Relaxed structures from a DFT study of the 180° domain wall on (11-20) in wurtzite Ga0.500Sc0.500N

They can include metastable forms and reference structures, such as a clean host or a free molecule. Learned potentials proposed many of the starting structures, and made any amorphous part.

The alloy with the wall at one place (60 Ga, 120 N and 60 Sc atoms), relaxed in r2SCAN+rVV10:
240
Lattice="10.1689 0 0.0067 0 11.7326 0.003 0.0178 2.9388 25.4769" pbc="T T T"
N 7.813 3.228 0.78
Ga 7.39 5.127 0.841
N 2.644 9.282 0.832
Sc 7.578 11.065 0.832
N 2.568 3.209 0.918
Sc 9.998 3.189 0.87
Ga 2.152 5.15 0.888
N 5.406 5.327 0.886
N 8.002 9.088 0.926
Sc 10.109 9.115 0.906
Ga 4.75 9.153 0.888
N 5.432 10.929 0.868
N 0.117 11.213 0.856
Ga 2.168 11.163 0.884
Sc 4.766 3.343 0.99
N 0.195 5.203 1.013
N 2.841 6.094 2.413
N 7.897 6.127 2.446
N 2.759 0.312 2.506
Ga 4.768 6.168 2.488
N 0.185 2.105 2.566
Ga 2.162 2.159 2.555
Sc 7.411 2.242 2.582
Ga 9.855 6.185 2.586
N 0.338 8.026 2.623
Sc 2.439 8.142 2.568
Sc 7.286 8.126 2.558
N 5.113 8.159 2.575
Sc 4.869 11.981 2.572
Ga 9.803 12.009 2.637
N 5.334 2.265 2.675
N 7.833 11.933 2.718
N 5.229 5.103 4.111
N 2.673 3.098 4.222
Sc 2.32 5.162 4.201
Sc 7.377 5.175 4.213
N 0.205 5.26 4.248
Ga 2.209 11.169 4.204
Ga 4.695 3.184 4.253
N 7.959 3.23 4.281
Sc 10.016 3.2 4.276
N 7.858 9.077 4.338
Sc 9.965 9.114 4.302
Ga 4.721 9.185 4.278
N 2.755 9.29 4.292
N 5.376 11.008 4.342
Ga 7.321 10.973 4.349
N 0.272 11.162 4.262
N 5.214 8.151 5.849
N 2.83 12.11 5.794
Ga 2.227 2.205 5.926
N 5.244 2.288 5.92
Sc 4.904 6.08 5.928
Ga 7.234 8.162 5.934
Ga 4.764 12.088 5.856
N 0.273 2.131 5.979
Sc 7.359 2.243 5.962
N 2.804 6.06 5.999
N 7.715 6.24 6.044
Sc 9.878 6.213 6.038
Sc 2.406 8.124 6.006
N 0.341 8.154 6.02
N 7.912 11.935 5.951
Ga 9.856 12.018 5.959
N 7.752 9.143 7.543
Ga 7.285 11.041 7.55
N 5.301 11.163 7.472
Ga 4.71 3.193 7.615
N 8 3.323 7.607
N 5.377 5.017 7.636
Sc 2.331 11.144 7.598
N 0.251 11.159 7.643
N 2.684 3.221 7.661
Sc 10.062 3.232 7.687
Ga 7.323 5.132 7.682
Ga 2.252 5.221 7.669
Sc 4.903 9.139 7.663
Sc 9.903 9.16 7.676
N 0.302 5.281 7.801
N 2.775 9.12 7.772
N 5.407 2.36 9.235
N 2.854 6.226 9.22
Ga 2.169 2.192 9.345
Sc 7.491 2.293 9.326
Sc 4.937 6.137 9.334
Ga 2.171 8.068 9.311
Sc 7.485 8.109 9.346
N 7.782 11.887 9.274
Ga 9.783 11.938 9.333
Sc 4.951 12.077 9.28
N 2.873 12.155 9.318
N 0.159 2.08 9.394
N 7.809 6.028 9.393
Ga 9.806 6.153 9.414
N 5.443 8.13 9.383
N 0.144 8.08 9.45
N 2.787 9.029 10.875
Ga 4.738 9.003 10.945
Ga 7.262 10.937 10.939
Sc 4.768 3.179 11.038
Sc 2.286 5.205 10.951
N 0.247 5.301 11.026
N 5.285 10.869 10.973
N 0.213 11.009 10.988
Sc 2.332 11.052 10.998
N 2.571 3.09 11.078
Sc 10.049 3.227 11.113
N 7.951 3.317 11.058
Ga 7.313 5.132 11.11
N 5.311 5.176 11.147
N 7.929 9.142 11.076
Ga 9.871 9.093 11.109
N 7.708 11.941 12.537
N 5.122 8.051 12.628
Ga 9.759 11.892 12.625
Ga 2.202 2.042 12.749
N 5.441 2.226 12.687
N 7.919 6.04 12.744
N 2.726 6.148 12.669
Ga 4.708 6.145 12.697
Ga 9.913 6.198 12.664
Sc 7.284 8.032 12.704
N 0.243 8.116 12.737
Sc 2.412 8.136 12.695
Sc 5.005 11.986 12.732
N 0.107 2.056 12.836
Sc 7.553 2.268 12.772
N 2.844 11.973 12.809
N 10.158 5.088 14.323
N 9.865 10.934 14.305
N 2.401 3.038 14.43
Sc 2.638 5.147 14.443
N 4.76 5.207 14.38
Ga 0.372 9.146 14.412
Sc 7.71 11.004 14.404
Ga 0.365 3.165 14.457
Sc 5.245 3.224 14.484
Ga 8.04 5.085 14.454
N 7.175 9.041 14.466
Sc 5.077 9.077 14.494
N 7.36 3.316 14.593
N 2.512 9.198 14.563
Ga 2.958 11.135 14.574
N 4.999 11.151 14.647
N 9.926 8.237 16.004
Sc 0.209 12.063 15.994
N 9.888 2.363 16.063
N 7.572 6.041 16.106
Sc 5.41 6.059 16.103
Sc 0.207 6.221 16.11
Sc 7.834 8.12 16.147
N 7.442 12.237 16.104
Ga 2.884 2.22 16.171
Ga 7.949 2.38 16.166
N 2.32 6.273 16.22
Ga 2.892 8.145 16.223
N 2.338 12.062 16.15
Ga 5.476 12.166 16.223
N 4.834 2.237 16.306
N 4.892 8.05 16.257
N 2.258 3.289 17.689
N 9.826 11.11 17.734
Sc 0.189 3.311 17.842
N 4.838 5.004 17.783
Ga 2.882 5.143 17.751
Sc 0.277 9.167 17.778
N 2.428 9.233 17.785
Ga 2.958 11.137 17.771
Sc 7.769 11.127 17.847
Ga 5.477 3.181 17.884
N 7.483 3.26 17.917
Ga 7.969 5.223 17.867
N 9.906 5.322 17.919
N 4.995 11.227 17.879
Sc 5.3 9.126 17.95
N 7.437 9.063 17.98
N 2.386 6.025 19.431
N 7.41 6.252 19.444
N 2.28 12.008 19.36
Sc 2.818 2.276 19.466
N 4.917 2.282 19.534
Ga 0.396 6.135 19.519
Sc 5.312 6.124 19.477
Sc 0.205 12.037 19.464
Ga 8.001 2.292 19.612
Sc 2.689 8.092 19.563
N 4.74 8.094 19.628
Ga 8.054 8.119 19.577
N 10.098 8.07 19.606
Ga 5.476 12.145 19.561
N 9.971 2.335 19.666
N 7.488 12.126 19.653
N 10.058 5.176 21.142
N 4.847 11.15 21.106
Ga 5.445 3.215 21.182
N 7.392 3.188 21.206
N 4.956 5.107 21.247
Sc 7.918 5.209 21.184
N 7.475 9.119 21.223
N 10.03 10.93 21.192
Ga 8.038 11.041 21.218
Sc 2.764 11.084 21.168
N 2.291 3.149 21.3
Ga 0.357 3.281 21.262
Sc 2.854 5.126 21.261
Ga 0.374 9.052 21.276
Sc 5.364 9.144 21.268
N 2.352 9.032 21.408
N 9.915 8.141 22.841
Sc 5.424 12.11 22.844
N 7.566 12.13 22.818
N 4.821 14.062 22.793
Sc 0.356 6.19 22.883
N 7.452 6.247 22.944
Ga 7.984 8.133 22.888
Sc 0.223 12.135 22.874
N 2.35 12.153 22.918
Ga 2.881 14.027 22.927
Ga 7.984 14.097 22.869
N 9.927 14.185 22.931
N 2.48 6.214 23.028
Sc 5.335 6.226 23.006
Ga 2.915 8.144 23.069
N 4.867 8.27 23.097
N 7.399 3.35 24.459
N 9.957 5.143 24.539
Ga 7.974 5.219 24.53
Ga 0.338 3.329 24.553
N 2.374 3.298 24.605
Sc 5.307 3.259 24.583
N 7.562 9.023 24.582
Sc 0.167 9.092 24.627
Sc 2.814 11.046 24.597
Sc 7.87 11.074 24.607
N 10.027 11.1 24.582
Ga 2.864 5.21 24.665
N 4.839 5.241 24.728
N 2.295 9.028 24.659
Ga 5.493 9.181 24.667
N 5.025 11.085 24.687

The alloy with the wall at one place (60 Ga, 120 N and 60 Sc atoms), relaxed in r2SCAN+rVV10:
240
Lattice="10.1689 0 0.0088 0 11.7326 -0.0043 0.0231 2.923 25.4857" pbc="T T T"
N 0.181 5.035 0.706
N 0.143 10.94 0.733
N 2.896 3.072 0.833
Sc 2.325 5.067 0.83
N 5.175 5.245 0.777
Ga 9.797 9.08 0.805
Sc 5.005 3.167 0.912
Ga 9.726 3.215 0.875
Ga 7.263 5.14 0.884
Sc 5.015 9.13 0.943
N 7.733 9.07 0.902
Ga 2.227 11.002 0.922
Sc 7.517 11.114 0.863
N 7.652 3.237 1.013
N 2.839 9.173 0.979
N 5.402 11.147 1.048
N 0.12 8.171 2.422
N 2.682 0.327 2.542
Sc 10.037 0.405 2.479
Ga 2.237 2.293 2.462
N 0.296 2.442 2.463
N 7.861 5.986 2.528
Sc 9.978 6.091 2.48
Ga 2.142 8.182 2.507
Ga 4.726 0.333 2.609
N 7.996 0.486 2.566
N 2.597 6.25 2.578
Sc 4.751 6.168 2.565
N 5.336 2.163 2.732
Ga 7.29 2.276 2.708
Sc 7.481 8.046 2.672
N 5.413 8.098 2.661
N 2.736 3.302 4.094
Ga 4.721 3.188 4.229
N 5.373 4.99 4.151
Ga 7.313 5.086 4.188
Ga 2.204 5.221 4.237
N 2.571 9.133 4.201
N 0.209 11.127 4.229
Ga 2.182 11.075 4.193
N 5.307 11.176 4.244
Sc 9.97 3.278 4.329
N 0.255 5.298 4.345
Sc 10.024 9.095 4.321
Sc 4.744 9.171 4.258
Sc 7.408 11.144 4.259
N 7.867 3.203 4.353
N 7.918 9.124 4.41
N 7.768 6.208 5.798
N 2.762 11.949 5.817
N 5.202 2.274 5.939
N 2.858 6.03 5.869
Sc 4.943 6.052 5.88
Ga 9.773 6.188 5.943
N 5.3 8.102 5.936
Ga 7.295 8.138 5.95
Ga 4.745 12.064 5.86
Ga 7.23 2.248 5.968
Sc 2.434 2.273 5.951
Sc 2.314 8.034 6.014
N 7.849 12.121 6.033
Sc 9.945 12.066 6.015
N 0.381 2.312 6.078
N 0.23 8.024 6.101
N 5.283 11.141 7.486
N 7.908 3.104 7.578
Ga 4.77 3.247 7.634
N 0.039 5.149 7.561
Sc 2.205 5.15 7.639
N 5.368 5.094 7.65
Sc 7.468 5.144 7.611
N 0.272 10.901 7.644
Sc 2.35 10.982 7.638
Ga 7.282 11.11 7.585
Ga 9.856 3.214 7.654
Sc 4.979 9.095 7.707
N 7.768 9.107 7.676
Ga 9.799 9.051 7.672
N 2.835 3.21 7.779
N 2.914 8.976 7.781
N 5.409 2.331 9.183
Ga 7.333 2.28 9.222
N 0.282 8.137 9.244
Sc 4.891 12.111 9.275
N 7.743 12.06 9.261
Sc 9.905 12.08 9.301
N 2.784 12.186 9.296
Ga 2.216 2.334 9.404
N 0.255 2.407 9.362
N 2.707 6.155 9.426
Sc 4.84 6.196 9.359
N 7.789 6.245 9.366
Sc 9.899 6.167 9.367
Ga 2.225 8.066 9.359
Ga 7.338 8.14 9.435
N 5.393 8.212 9.55
N 7.782 3.336 10.843
Sc 4.945 3.227 10.975
N 2.824 3.253 11.048
Ga 9.809 3.308 11.01
N 0.298 5.101 11.033
N 5.323 5.209 11.049
Ga 7.3 5.246 10.961
N 2.626 8.992 11.047
N 8 9.009 11.008
Sc 7.334 10.939 10.983
N 0.29 11.139 10.995
Sc 2.457 11.121 11.045
Ga 2.283 5.124 11.054
Ga 4.697 9.122 11.082
Sc 10.135 9.114 11.057
N 5.131 11.024 11.12
Sc 7.751 2.313 12.736
N 7.494 6.181 12.668
Ga 8.048 8.048 12.709
N 7.504 12.02 12.704
N 4.995 2.115 12.757
Ga 2.916 2.275 12.75
N 9.862 2.421 12.784
Sc 0.314 6.104 12.827
N 2.503 6.11 12.807
Sc 5.304 6.27 12.79
Ga 2.807 8.068 12.79
N 4.778 8.272 12.803
Ga 5.447 11.983 12.813
Sc 0.182 12.136 12.775
N 2.312 12.201 12.808
N 10.018 8.1 12.886
N 7.383 8.983 14.273
Ga 0.372 3.234 14.431
N 2.425 3.235 14.418
Sc 7.856 5.101 14.437
Ga 0.347 9.095 14.448
N 2.301 9.092 14.359
Ga 5.451 9.092 14.392
N 9.927 5.045 14.487
Ga 2.954 5.15 14.487
Sc 7.829 10.996 14.451
N 9.924 10.96 14.463
Sc 2.881 11.112 14.455
N 5.057 11.064 14.511
Sc 5.261 3.146 14.555
N 7.303 3.105 14.606
N 4.939 5.206 14.55
Ga 2.861 2.27 16.148
N 9.921 2.4 16.14
N 2.403 6.039 16.135
Ga 5.459 6.16 16.148
N 7.429 6.15 16.139
Sc 2.861 8.056 16.088
N 5.008 8.083 16.051
Sc 7.907 8.126 16.1
N 10.004 8.107 16.088
Sc 0.199 12.088 16.144
N 2.269 12.152 16.144
Ga 7.97 2.247 16.214
Sc 0.303 6.072 16.158
Ga 5.492 12.039 16.221
N 4.811 2.141 16.295
N 7.494 12.047 16.28
N 2.282 3.343 17.663
Ga 5.428 3.18 17.831
Ga 0.337 3.305 17.773
Ga 2.963 5.17 17.806
N 4.965 5.156 17.805
Sc 5.43 9.073 17.839
Sc 2.757 11.042 17.85
N 4.852 11.05 17.761
N 7.373 3.075 17.879
Sc 7.829 5.124 17.862
N 9.885 5.129 17.904
Sc 0.221 9.043 17.909
N 2.346 8.988 17.87
Ga 8.044 11.075 17.896
N 10.045 11.067 17.905
N 7.569 9.155 17.964
Sc 2.716 2.315 19.436
N 4.775 2.318 19.413
Ga 8.042 2.239 19.508
N 10.054 2.377 19.505
N 2.397 6.112 19.512
Ga 5.448 6.153 19.48
N 7.42 6.266 19.541
Ga 2.886 8.037 19.49
N 4.832 7.978 19.489
Sc 5.408 12.094 19.458
N 7.568 12.067 19.492
Sc 0.296 6.105 19.614
N 2.342 12.004 19.635
Ga 7.982 8.129 19.658
N 9.929 8.12 19.743
Sc 0.241 12.034 19.66
N 4.952 5.205 21.109
N 2.388 9.101 21.092
Sc 5.322 3.144 21.197
N 7.422 3.052 21.173
Ga 0.363 3.248 21.21
N 2.344 3.357 21.187
Sc 7.849 5.122 21.238
Ga 2.958 5.191 21.185
Sc 5.29 9.03 21.24
Ga 2.924 11.013 21.201
N 4.928 11.081 21.23
N 9.918 5.059 21.33
N 7.37 8.951 21.327
Ga 0.393 9.111 21.271
Sc 7.866 10.977 21.251
N 9.927 10.944 21.386
N 2.275 11.868 22.82
Ga 8.02 13.918 22.843
Sc 5.342 6.211 22.903
N 7.47 6.222 22.944
Sc 2.711 8.088 22.917
Ga 8.047 8.073 22.945
N 10.072 8.143 22.949
Ga 0.336 11.909 22.946
Ga 5.428 12.001 22.891
N 7.385 12.089 22.898
N 4.711 13.786 22.861
Sc 2.667 13.909 22.873
N 10.067 13.912 22.895
Sc 0.288 6.04 23.047
N 2.449 5.979 22.966
N 4.754 8.172 23.017
N 7.362 3.073 24.425
Sc 5.255 3.06 24.592
Ga 0.345 3.175 24.588
Ga 2.994 5.054 24.633
N 5.073 5.082 24.58
Sc 7.736 5.087 24.642
N 7.429 8.916 24.608
Ga 0.322 9.089 24.601
N 2.305 9.1 24.625
Ga 5.423 9.082 24.558
Sc 2.85 11.033 24.616
N 5.033 11.007 24.557
Sc 7.795 10.973 24.594
N 9.985 10.994 24.621
N 2.424 3.19 24.722
N 9.874 4.995 24.751

The alloy with the wall at one place (60 Ga, 120 N and 60 Sc atoms), relaxed in r2SCAN+rVV10:
240
Lattice="10.1689 0 0 0 11.7326 0 0.0452 2.9137 25.4867" pbc="T T T"
N 0.186 5.035 0.703
N 0.148 10.941 0.732
N 2.9 3.074 0.831
Sc 2.331 5.068 0.828
N 5.179 5.247 0.777
Ga 9.8 9.081 0.795
Sc 5.009 3.169 0.91
Ga 9.731 3.216 0.866
Ga 7.266 5.141 0.885
Sc 5.021 9.131 0.946
N 7.735 9.072 0.902
Ga 2.232 11.003 0.923
Sc 7.522 11.115 0.861
N 7.658 3.239 1.014
N 2.844 9.175 0.98
N 5.407 11.148 1.046
N 0.124 8.172 2.42
N 2.687 0.327 2.544
Sc 10.043 0.405 2.469
Ga 2.242 2.294 2.459
N 0.3 2.442 2.463
N 7.864 5.988 2.529
Sc 9.981 6.093 2.467
Ga 2.147 8.183 2.508
Ga 4.731 0.335 2.605
N 8.002 0.488 2.563
Sc 4.756 6.169 2.565
N 2.602 6.251 2.575
N 5.342 2.165 2.728
Ga 7.295 2.278 2.709
Sc 7.483 8.048 2.672
N 5.416 8.1 2.665
N 2.744 3.305 4.089
Ga 4.729 3.189 4.225
N 5.378 4.991 4.15
Ga 7.317 5.088 4.191
Ga 2.208 5.225 4.233
N 2.574 9.13 4.205
N 0.217 11.12 4.223
Ga 2.189 11.071 4.197
N 5.31 11.177 4.238
Sc 9.973 3.281 4.319
N 0.259 5.301 4.338
Sc 10.029 9.091 4.311
Sc 4.746 9.172 4.263
Sc 7.412 11.145 4.252
N 7.872 3.207 4.356
N 7.92 9.124 4.41
N 7.77 6.21 5.803
N 2.76 11.942 5.831
Sc 2.432 2.265 5.934
N 5.218 2.271 5.928
N 2.863 6.034 5.864
Sc 4.947 6.054 5.879
Ga 9.777 6.188 5.929
N 5.292 8.104 5.945
Ga 7.29 8.137 5.946
Ga 4.743 12.064 5.853
Ga 7.245 2.247 5.973
Sc 2.315 8.037 6.026
N 7.867 12.123 6.023
Sc 9.967 12.059 6.001
N 0.381 2.308 6.073
N 0.234 8.025 6.103
N 0.073 5.133 7.532
N 5.281 11.118 7.459
N 7.922 3.11 7.596
Ga 4.77 3.244 7.611
Sc 2.22 5.13 7.624
Sc 7.468 5.146 7.624
Ga 7.275 11.097 7.551
Ga 9.877 3.209 7.659
N 5.353 5.096 7.655
Sc 4.962 9.081 7.726
N 7.771 9.109 7.664
Ga 9.794 9.071 7.653
N 0.287 10.914 7.656
Sc 2.375 10.991 7.683
N 2.842 3.183 7.765
N 2.888 8.973 7.811
N 5.349 2.33 9.159
Ga 7.307 2.316 9.231
N 7.656 12.09 9.219
Sc 10 6.158 9.329
N 0.175 8.171 9.256
Sc 5.063 12.084 9.271
Sc 9.846 12.116 9.259
Ga 2.296 2.249 9.365
N 0.306 2.389 9.353
N 2.571 6.171 9.429
Sc 4.813 6.198 9.354
N 7.836 6.2 9.367
Ga 2.169 8.102 9.396
Ga 7.383 8.07 9.378
N 2.874 12.122 9.379
N 5.402 8.161 9.523
N 7.388 3.316 10.938
Sc 5.259 3.239 11.002
Ga 7.962 5.175 11.046
Sc 7.676 11.044 11.044
N 9.834 11.139 11.02
Ga 0.373 3.279 11.119
N 2.419 3.258 11.124
N 9.962 5.099 11.106
Ga 2.837 5.188 11.134
N 4.798 5.205 11.107
N 2.252 9.026 11.111
N 7.592 8.97 11.105
Sc 0.088 9.132 11.087
Sc 2.931 11.005 11.117
Ga 5.52 9.085 11.199
N 5.137 11.004 11.156
N 7.401 6.139 12.649
N 4.893 2.105 12.739
Ga 2.909 2.243 12.747
Sc 7.889 2.345 12.739
Ga 2.858 8.139 12.721
Sc 0.232 12.079 12.741
N 2.333 12.127 12.748
N 9.979 2.388 12.781
Sc 0.36 6.112 12.806
N 2.491 6.154 12.831
Sc 5.293 6.242 12.78
Ga 7.999 8.005 12.757
N 4.808 8.286 12.785
Ga 5.482 12.003 12.828
N 7.462 12.086 12.79
N 9.925 8.08 12.872
N 7.364 8.982 14.308
N 2.303 9.081 14.34
N 2.432 3.226 14.428
Sc 7.855 5.106 14.435
Ga 0.344 9.076 14.43
Ga 5.437 9.093 14.422
N 9.941 10.953 14.446
Sc 5.266 3.135 14.53
Ga 0.399 3.237 14.457
Ga 2.959 5.148 14.501
N 9.934 5.051 14.455
Sc 7.84 10.998 14.472
Sc 2.876 11.101 14.459
N 5.043 11.062 14.524
N 7.317 3.111 14.592
N 4.937 5.196 14.558
N 9.922 2.404 16.139
N 2.397 6.032 16.142
N 7.43 6.15 16.14
Sc 2.845 8.05 16.08
N 4.986 8.072 16.06
Sc 7.915 8.124 16.116
N 10.017 8.105 16.077
Sc 0.204 12.092 16.139
N 2.27 12.158 16.14
Ga 2.873 2.274 16.152
Ga 7.969 2.252 16.21
Sc 0.299 6.065 16.15
Ga 5.458 6.155 16.151
Ga 5.492 12.037 16.222
N 4.823 2.146 16.286
N 7.498 12.051 16.286
N 2.286 3.342 17.67
Ga 5.431 3.181 17.828
Ga 0.341 3.305 17.779
Ga 2.964 5.169 17.812
N 4.967 5.156 17.81
Sc 5.421 9.072 17.839
Sc 2.758 11.047 17.849
N 4.852 11.053 17.765
N 7.375 3.076 17.878
Sc 7.83 5.125 17.864
N 9.887 5.13 17.894
Sc 0.23 9.046 17.909
N 2.352 8.991 17.868
Ga 8.047 11.076 17.899
N 10.049 11.069 17.892
N 7.564 9.159 17.969
Sc 2.721 2.314 19.44
N 4.779 2.318 19.411
Ga 8.044 2.241 19.507
N 10.056 2.378 19.5
N 2.398 6.114 19.514
Ga 5.451 6.154 19.482
N 7.423 6.268 19.542
Ga 2.888 8.038 19.491
N 4.833 7.979 19.493
Sc 5.414 12.095 19.46
N 7.575 12.069 19.494
Sc 0.297 6.107 19.613
N 2.342 12.004 19.636
Ga 7.983 8.131 19.66
N 9.931 8.124 19.733
Sc 0.241 12.035 19.659
N 4.955 5.206 21.111
N 2.391 9.103 21.091
Sc 5.325 3.146 21.195
N 7.425 3.054 21.173
Ga 0.367 3.25 21.212
N 2.348 3.359 21.189
Sc 7.853 5.124 21.239
Ga 2.96 5.194 21.187
Sc 5.293 9.032 21.241
Ga 2.926 11.015 21.201
N 4.93 11.083 21.231
N 9.922 5.061 21.321
N 7.373 8.952 21.329
Ga 0.396 9.113 21.271
Sc 7.871 10.979 21.253
N 9.932 10.946 21.377
N 2.279 11.869 22.821
Ga 8.025 13.92 22.843
Sc 5.346 6.213 22.903
N 7.474 6.223 22.945
Sc 2.714 8.09 22.916
Ga 8.052 8.075 22.946
N 10.076 8.145 22.939
Ga 0.34 11.911 22.946
Ga 5.432 12.003 22.89
N 7.388 12.091 22.898
N 4.715 13.787 22.86
Sc 2.671 13.911 22.874
N 10.071 13.913 22.887
Sc 0.291 6.042 23.047
N 2.451 5.981 22.967
N 4.757 8.174 23.017
N 7.366 3.075 24.424
Sc 5.259 3.062 24.59
Ga 0.35 3.176 24.588
Ga 2.997 5.055 24.632
N 5.077 5.084 24.579
Sc 7.74 5.089 24.643
N 7.433 8.917 24.608
Ga 0.326 9.091 24.6
N 2.309 9.104 24.623
Ga 5.427 9.083 24.557
Sc 2.857 11.035 24.617
N 5.039 11.009 24.558
Sc 7.795 10.975 24.595
N 9.986 10.995 24.611
N 2.429 3.191 24.723
N 9.878 4.996 24.742

The alloy with the wall at one place (60 Ga, 120 N and 60 Sc atoms), relaxed in r2SCAN+rVV10:
240
Lattice="10.1689 0 0 0 11.7326 0 0.0452 2.9137 25.4867" pbc="T T T"
N 0.188 5.035 0.711
N 0.148 10.941 0.738
N 2.902 3.073 0.837
Sc 2.333 5.067 0.834
N 5.181 5.245 0.783
Ga 9.801 9.081 0.802
Sc 5.011 3.167 0.918
Ga 9.733 3.215 0.871
Ga 7.268 5.14 0.89
Sc 5.024 9.131 0.949
N 7.736 9.072 0.908
Ga 2.234 11.003 0.927
Sc 7.523 11.116 0.87
N 7.659 3.236 1.02
N 2.846 9.175 0.985
N 5.407 11.149 1.053
N 0.126 8.174 2.428
N 2.69 0.327 2.546
Sc 10.044 0.404 2.477
Ga 2.245 2.293 2.466
N 0.304 2.441 2.467
N 7.868 5.987 2.533
Sc 9.985 6.093 2.475
Ga 2.149 8.184 2.512
Ga 4.734 0.334 2.615
N 8.003 0.486 2.575
Sc 4.759 6.168 2.57
N 2.605 6.251 2.582
N 5.344 2.164 2.739
Ga 7.297 2.276 2.716
Sc 7.488 8.048 2.679
N 5.421 8.098 2.667
N 2.747 3.304 4.096
Ga 4.732 3.189 4.237
N 5.383 4.991 4.156
Ga 7.322 5.086 4.194
Ga 2.214 5.223 4.241
N 2.577 9.133 4.207
N 0.216 11.127 4.236
Ga 2.189 11.075 4.197
N 5.317 11.176 4.248
Sc 9.979 3.28 4.322
N 0.265 5.301 4.347
Sc 10.034 9.095 4.32
Sc 4.752 9.172 4.263
Sc 7.417 11.145 4.27
N 7.876 3.203 4.363
N 7.928 9.124 4.417
N 7.779 6.209 5.803
N 2.772 11.951 5.817
N 5.214 2.273 5.947
N 2.87 6.032 5.873
Sc 4.955 6.055 5.885
Ga 9.784 6.187 5.936
N 5.308 8.105 5.941
Ga 4.756 12.063 5.866
Ga 7.241 2.245 5.981
Sc 2.446 2.275 5.95
Sc 2.324 8.034 6.022
Ga 7.304 8.139 5.957
N 7.858 12.119 6.049
Sc 9.952 12.071 6.011
N 0.394 2.314 6.075
N 0.241 8.023 6.111
N 5.294 11.139 7.489
N 7.919 3.095 7.598
Ga 4.791 3.245 7.646
Ga 9.868 3.206 7.646
N 0.058 5.141 7.557
Sc 2.224 5.147 7.643
Sc 7.48 5.139 7.615
Sc 2.359 10.99 7.639
Ga 7.288 11.106 7.603
N 5.38 5.093 7.651
Sc 4.977 9.093 7.714
N 7.784 9.108 7.678
Ga 9.815 9.057 7.669
N 0.275 10.91 7.651
N 2.855 3.209 7.779
N 2.911 8.983 7.789
N 5.425 2.35 9.211
Ga 7.35 2.284 9.257
N 0.274 2.381 9.348
Sc 9.917 6.179 9.338
N 0.292 8.157 9.266
N 7.72 12.039 9.304
Sc 4.921 12.115 9.277
Sc 9.896 12.057 9.309
N 2.821 12.186 9.287
Ga 2.228 2.32 9.384
N 2.719 6.152 9.432
Sc 4.862 6.173 9.371
N 7.805 6.243 9.364
Ga 2.242 8.067 9.374
Ga 7.336 8.142 9.417
N 5.397 8.19 9.534
N 7.885 3.327 10.87
Sc 4.875 3.204 11.008
Ga 9.856 3.303 10.981
N 0.298 5.121 11.022
Ga 7.326 5.226 10.974
N 7.941 9.031 11.025
N 0.397 11.097 10.964
Sc 2.491 11.071 11.011
N 2.778 3.263 11.058
Ga 2.243 5.16 11.082
N 5.384 5.176 11.067
N 2.735 8.937 11.068
Ga 4.701 9.068 11.108
Sc 10.03 9.113 11.055
N 5.095 11.012 11.131
Sc 7.273 10.991 11.076
N 5.436 2.079 12.649
N 7.748 6.184 12.632
Ga 7.33 8.092 12.611
Sc 7.564 2.226 12.697
N 0.169 2.418 12.718
Ga 2.208 2.363 12.677
Sc 9.921 6.133 12.73
Ga 2.254 8.009 12.723
N 5.315 8.245 12.718
N 8.063 11.996 12.652
Sc 10.176 12.052 12.722
N 2.744 6.097 12.775
Sc 4.919 6.223 12.76
N 0.276 8.11 12.812
Ga 4.76 12.044 12.76
N 2.664 12.203 12.772
N 7.438 9.042 14.309
N 2.416 3.244 14.447
N 2.403 9.051 14.372
Ga 5.433 9.15 14.422
Sc 7.889 11.022 14.44
Sc 5.23 3.077 14.487
Ga 0.317 3.289 14.499
Ga 2.943 5.128 14.502
Sc 7.686 5.087 14.453
N 9.807 5.051 14.459
Ga 0.372 9.081 14.484
N 10.06 10.951 14.497
Sc 2.775 11.083 14.516
N 4.989 11.086 14.499
N 7.309 3.056 14.594
N 5.004 5.162 14.559
N 5.027 8.082 16.049
N 2.389 6.022 16.122
Sc 0.273 6.066 16.116
Sc 2.887 8.035 16.093
Sc 7.9 8.136 16.101
N 10.002 8.1 16.077
Ga 7.951 2.245 16.22
Ga 2.864 2.278 16.158
N 9.903 2.416 16.154
Ga 5.456 6.155 16.164
N 7.419 6.158 16.164
Ga 5.482 12.032 16.203
Sc 0.198 12.109 16.187
N 2.256 12.174 16.197
N 4.815 2.141 16.277
N 7.499 12.038 16.278
N 2.28 3.346 17.674
Ga 5.421 3.182 17.82
Ga 0.336 3.317 17.789
Ga 2.95 5.171 17.81
N 4.951 5.158 17.812
Sc 5.435 9.073 17.846
N 4.858 11.051 17.76
N 7.364 3.078 17.883
Sc 7.837 5.126 17.871
N 9.893 5.145 17.885
Sc 0.226 9.039 17.911
N 2.349 8.986 17.87
Sc 2.762 11.04 17.873
Ga 8.038 11.07 17.903
N 10.038 11.06 17.918
N 7.569 9.153 17.974
Sc 2.717 2.313 19.44
N 4.774 2.318 19.408
Ga 8.037 2.241 19.511
N 10.05 2.38 19.502
N 2.397 6.116 19.516
Ga 5.447 6.152 19.484
N 7.42 6.265 19.549
Ga 2.887 8.039 19.495
N 4.832 7.979 19.494
Sc 5.412 12.096 19.459
N 7.569 12.069 19.498
Sc 0.297 6.109 19.614
Ga 7.983 8.128 19.665
N 9.931 8.123 19.739
Sc 0.239 12.035 19.674
N 2.341 12.004 19.652
N 4.952 5.205 21.114
N 2.391 9.102 21.097
Sc 5.321 3.144 21.195
N 7.421 3.053 21.178
Ga 0.365 3.25 21.216
N 2.347 3.358 21.191
Sc 7.851 5.122 21.244
Ga 2.959 5.192 21.189
Sc 5.293 9.03 21.245
Ga 2.928 11.013 21.212
N 4.933 11.082 21.234
N 9.921 5.061 21.322
N 7.372 8.95 21.334
Ga 0.395 9.113 21.277
Sc 7.866 10.978 21.257
N 9.927 10.944 21.388
N 2.278 11.868 22.83
Ga 8.023 13.919 22.848
Sc 5.345 6.211 22.907
Sc 2.714 8.088 22.922
N 10.077 8.143 22.946
Ga 5.433 12.002 22.894
N 7.388 12.09 22.904
N 4.715 13.787 22.863
Sc 2.671 13.91 22.877
N 10.07 13.913 22.891
Sc 0.291 6.04 23.05
N 2.451 5.979 22.971
N 7.473 6.222 22.95
Ga 8.051 8.073 22.951
N 4.757 8.172 23.022
Ga 0.34 11.909 22.954
N 7.367 3.074 24.431
Sc 5.261 3.061 24.595
Ga 0.35 3.176 24.593
Ga 2.998 5.055 24.637
N 5.078 5.083 24.585
Sc 7.741 5.088 24.648
N 7.434 8.916 24.614
Ga 0.326 9.09 24.606
N 2.309 9.102 24.63
Ga 5.428 9.081 24.562
Sc 2.859 11.034 24.623
N 5.041 11.008 24.563
Sc 7.796 10.974 24.6
N 9.987 10.994 24.619
N 2.428 3.191 24.726
N 9.878 4.996 24.746
